Relaxed structures: Fm-3m NiSi2(111) on P63/mmc MoSe2(0001)

3 cells of NiSi2(111) on 4 of MoSe2(0001), with [11-2] along [11-20]; the film is strained by +0.6% and +0.6% in the plane and −0.2% along its normal. The learned potential PET-MAD placed the film on the substrate, for up to three pairs of terminations. DFT then relaxed up to 6 Å on each side of the interface, with the rest of the substrate held and the rest of the film rigid, and the same atoms of each slab alone.

The strained slab of Fm-3m NiSi2(111) alone (12 Ni and 24 Si atoms), relaxed in r2SCAN+rVV10:
36
Lattice="6.6199 0 0 -3.31 5.733 0 0 0 24" pbc="T T F"
Si 2.265 1.36 6.672
Si -1.045 3.271 6.672
Si 2.265 5.182 6.672
Ni 4.472 1.361 7.39
Ni 1.162 3.272 7.39
Ni -2.148 5.183 7.39
Si 0.059 1.361 8.086
Si 3.368 3.272 8.086
Si 0.058 5.183 8.086
Si 4.473 1.362 9.668
Si 1.163 3.273 9.668
Si -2.147 5.184 9.668
Ni 0.059 1.36 10.445
Ni 3.369 3.271 10.445
Ni 0.059 5.183 10.445
Si 2.264 1.359 11.214
Si -1.046 3.27 11.215
Si 2.264 5.181 11.214
Si 0.06 1.362 12.783
Si 3.37 3.273 12.783
Si 0.06 5.184 12.783
Ni 2.265 1.363 13.523
Ni -1.045 3.274 13.523
Ni 2.265 5.185 13.523
Si 4.473 1.362 14.31
Si 1.163 3.273 14.31
Si -2.147 5.184 14.31
Si 2.264 1.367 15.886
Si -1.046 3.278 15.886
Si 2.264 5.189 15.886
Ni 4.469 1.368 16.595
Ni 1.159 3.279 16.595
Ni -2.151 5.19 16.595
Si 0.057 1.369 17.35
Si 3.367 3.28 17.35
Si 0.057 5.191 17.35
